Relaxed structures: P63/mmc C(0001) on R-3m RbLaS2(10-14)

15 cells of C(0001) on 2 of RbLaS2(10-14), with [25-70] along [1-210]; the film is strained by +3.2% and −3.5% in the plane and +0.1% along its normal. The learned potential PET-MAD placed the film on the substrate, for up to three pairs of terminations. DFT then relaxed up to 6 Å on each side of the interface, with the rest of the substrate held and the rest of the film rigid, and the same atoms of each slab alone.

The interface (C120La12Rb12S24), relaxed in r2SCAN+rVV10:
168
Lattice="8.5906 0 0 0 9.0807 0 0 0 43.2" pbc="T T F"
S 0.002 1.538 6.612
S 4.297 1.538 6.612
Rb 2.152 7.984 6.628
Rb 6.447 7.984 6.628
La 2.146 3.347 6.91
La 6.442 3.347 6.91
S 0.001 5.352 6.958
S 4.296 5.352 6.958
S 2.147 3.536 9.7
S 6.442 3.536 9.7
La 4.293 5.535 9.827
La 8.589 5.535 9.827
Rb 0.001 0.945 9.86
Rb 4.296 0.945 9.86
S 2.145 7.466 10.032
S 6.44 7.466 10.032
S 0 5.57 12.75
S 4.295 5.57 12.75
Rb 2.148 2.986 12.955
Rb 6.443 2.986 12.955
La 2.148 7.526 12.955
La 6.443 7.526 12.955
S 0 0.402 13.16
S 4.295 0.402 13.16
S 2.148 7.601 15.866
S 6.443 7.601 15.866
La 0 0.477 16.071
La 4.295 0.477 16.071
Rb 0 5.017 16.071
Rb 4.295 5.017 16.071
S 2.148 2.433 16.276
S 6.443 2.433 16.276
S 0.004 0.536 18.998
S 4.3 0.537 19.001
La 2.152 2.468 19.209
La 6.447 2.469 19.21
Rb 2.154 7.053 19.156
Rb 6.446 7.053 19.157
S 4.3 4.45 19.355
S 0.006 4.45 19.352
S 2.154 2.648 22.109
S 6.453 2.648 22.107
La 0.01 4.641 22.149
La 4.301 4.636 22.153
Rb 0.009 0.024 22.403
Rb 4.316 0.029 22.428
S 2.158 6.476 22.381
S 6.45 6.47 22.386
C 4.41 1.46 25.747
C 4.022 2.86 25.746
C 8.418 0.248 25.774
C 3.452 0.442 25.762
C 2.118 0.856 25.762
C 5.745 1.047 25.754
C 8.034 1.649 25.758
C 6.702 2.065 25.753
C 1.734 2.255 25.756
C 0.4 2.668 25.75
C 2.688 3.276 25.755
C 6.317 3.465 25.755
C 4.982 3.879 25.752
C 0.018 4.072 25.754
C 7.271 4.487 25.762
C 2.309 4.678 25.761
C 0.974 5.096 25.754
C 4.601 5.284 25.762
C 3.265 5.7 25.767
C 6.889 5.888 25.779
C 5.557 6.306 25.778
C 0.589 6.497 25.772
C 7.844 6.909 25.779
C 2.88 7.101 25.773
C 1.547 7.515 25.777
C 5.171 7.705 25.773
C 3.836 8.12 25.769
C 7.46 8.31 25.768
C 6.127 8.726 25.76
C 1.164 8.915 25.772
C 4.725 0.061 29.096
C 3.39 0.476 29.096
C 7.017 0.667 29.096
C 5.681 1.082 29.095
C 0.716 1.27 29.096
C 7.973 1.689 29.095
C 3.002 1.876 29.095
C 1.669 2.293 29.096
C 5.297 2.484 29.096
C 3.96 2.896 29.094
C 7.589 3.09 29.098
C 6.254 3.505 29.096
C 1.29 3.694 29.098
C 8.545 4.111 29.097
C 3.578 4.298 29.097
C 2.245 4.715 29.098
C 5.867 4.905 29.097
C 4.531 5.322 29.098
C 8.164 5.511 29.097
C 6.828 5.923 29.1
C 1.861 6.115 29.097
C 0.527 6.532 29.099
C 4.149 6.723 29.096
C 2.815 7.137 29.099
C 6.444 7.324 29.098
C 5.109 7.74 29.098
C 0.142 7.931 29.099
C 7.399 8.347 29.098
C 2.432 8.538 29.098
C 1.097 8.95 29.097
C 8.433 0.233 32.436
C 3.471 0.423 32.436
C 2.133 0.838 32.436
C 5.762 1.029 32.436
C 4.424 1.443 32.436
C 8.053 1.634 32.436
C 6.715 2.049 32.436
C 1.753 2.24 32.436
C 0.415 2.654 32.436
C 4.044 2.845 32.436
C 2.706 3.26 32.436
C 6.335 3.45 32.436
C 4.997 3.865 32.436
C 0.035 4.056 32.436
C 7.287 4.47 32.436
C 2.326 4.661 32.436
C 0.988 5.076 32.436
C 4.617 5.266 32.436
C 3.279 5.681 32.436
C 6.907 5.872 32.436
C 5.569 6.287 32.436
C 0.608 6.477 32.436
C 7.86 6.892 32.436
C 2.898 7.083 32.436
C 1.56 7.497 32.436
C 5.189 7.688 32.436
C 3.851 8.103 32.436
C 7.48 8.293 32.436
C 6.142 8.708 32.436
C 1.18 8.899 32.436
C 3.445 0.355 35.996
C 7.074 0.545 35.996
C 5.736 0.96 35.996
C 0.774 1.151 35.996
C 8.027 1.566 35.996
C 3.065 1.756 35.996
C 1.727 2.171 35.996
C 5.356 2.362 35.996
C 4.018 2.777 35.996
C 7.647 2.967 35.996
C 6.309 3.382 35.996
C 1.347 3.572 35.996
C 0.009 3.987 35.996
C 3.638 4.178 35.996
C 2.3 4.593 35.996
C 5.929 4.783 35.996
C 4.591 5.198 35.996
C 8.22 5.389 35.996
C 6.882 5.803 35.996
C 1.92 5.994 35.996
C 0.582 6.409 35.996
C 4.211 6.599 35.996
C 2.873 7.014 35.996
C 6.502 7.205 35.996
C 5.163 7.62 35.996
C 0.202 7.81 35.996
C 7.454 8.225 35.996
C 2.493 8.415 35.996
C 1.155 8.83 35.996
C 4.784 9.021 35.996

The strained slab of P63/mmc C(0001) alone (C120), relaxed in r2SCAN+rVV10:
120
Lattice="8.5906 0 0 0 9.0807 0 0 0 24" pbc="T T F"
C 8.469 0.336 6.976
C 3.504 0.526 6.977
C 2.17 0.94 6.976
C 5.795 1.129 6.977
C 4.461 1.546 6.976
C 8.085 1.738 6.977
C 6.75 2.151 6.976
C 1.788 2.342 6.977
C 0.454 2.756 6.976
C 4.078 2.948 6.976
C 2.744 3.364 6.976
C 6.367 3.553 6.977
C 5.034 3.97 6.976
C 0.068 4.157 6.977
C 7.324 4.572 6.977
C 2.356 4.764 6.976
C 1.023 5.178 6.977
C 4.646 5.37 6.977
C 3.313 5.783 6.976
C 6.937 5.973 6.977
C 5.604 6.389 6.976
C 0.638 6.579 6.977
C 7.895 6.994 6.976
C 2.929 7.184 6.977
C 1.595 7.6 6.977
C 5.22 7.79 6.977
C 3.886 8.205 6.977
C 7.513 8.396 6.977
C 6.179 8.809 6.977
C 1.212 9.002 6.976
C 4.764 0.13 10.347
C 3.429 0.544 10.347
C 7.056 0.737 10.347
C 5.72 1.15 10.346
C 0.758 1.342 10.346
C 8.013 1.756 10.347
C 3.049 1.945 10.347
C 1.715 2.362 10.346
C 5.337 2.551 10.346
C 4.003 2.966 10.347
C 7.628 3.156 10.348
C 6.294 3.57 10.346
C 1.331 3.763 10.346
C 8.585 4.175 10.347
C 3.622 4.369 10.347
C 2.286 4.784 10.345
C 5.913 4.973 10.346
C 4.577 5.389 10.347
C 8.201 5.577 10.347
C 6.867 5.994 10.345
C 1.901 6.186 10.345
C 0.566 6.598 10.347
C 4.193 6.79 10.347
C 2.858 7.205 10.345
C 6.486 7.394 10.345
C 5.151 7.81 10.346
C 0.184 7.999 10.347
C 7.44 8.416 10.346
C 2.472 8.605 10.346
C 1.138 9.021 10.346
C 8.45 0.384 13.706
C 3.489 0.575 13.706
C 2.151 0.989 13.706
C 5.78 1.18 13.706
C 4.442 1.595 13.706
C 8.07 1.785 13.706
C 6.732 2.2 13.706
C 1.771 2.391 13.706
C 0.433 2.805 13.706
C 4.061 2.996 13.706
C 2.724 3.411 13.706
C 6.352 3.602 13.706
C 5.014 4.016 13.706
C 0.053 4.207 13.706
C 7.305 4.621 13.706
C 2.343 4.812 13.706
C 1.005 5.227 13.706
C 4.634 5.418 13.706
C 3.296 5.832 13.706
C 6.925 6.023 13.706
C 5.587 6.438 13.706
C 0.625 6.628 13.706
C 7.878 7.043 13.706
C 2.916 7.234 13.706
C 1.578 7.648 13.706
C 5.207 7.839 13.706
C 3.869 8.254 13.706
C 7.498 8.444 13.706
C 6.16 8.859 13.706
C 1.198 9.05 13.706
C 4.801 0.091 17.265
C 3.463 0.506 17.265
C 7.092 0.697 17.265
C 5.754 1.112 17.265
C 0.792 1.302 17.265
C 8.045 1.717 17.265
C 3.083 1.907 17.265
C 1.745 2.322 17.265
C 5.374 2.513 17.265
C 4.036 2.928 17.265
C 7.665 3.118 17.265
C 6.327 3.533 17.265
C 1.365 3.724 17.265
C 0.027 4.138 17.265
C 3.656 4.329 17.265
C 2.318 4.744 17.265
C 5.947 4.934 17.265
C 4.608 5.349 17.265
C 8.237 5.54 17.265
C 6.899 5.955 17.265
C 1.938 6.145 17.265
C 0.6 6.56 17.265
C 4.228 6.75 17.265
C 2.89 7.165 17.265
C 6.519 7.356 17.265
C 5.181 7.771 17.265
C 0.219 7.961 17.265
C 7.472 8.376 17.265
C 2.51 8.567 17.265
C 1.172 8.982 17.265
